Relaxed crystal structures

WAl12 (Im-3), relaxed in revTPSS:
{"group": "Im-3", "cell": {"a": 7.526}, "sites": [["W", "2a", 0, 0, 0], ["Al", "24g", 0, 0.1846, 0.3098]]}
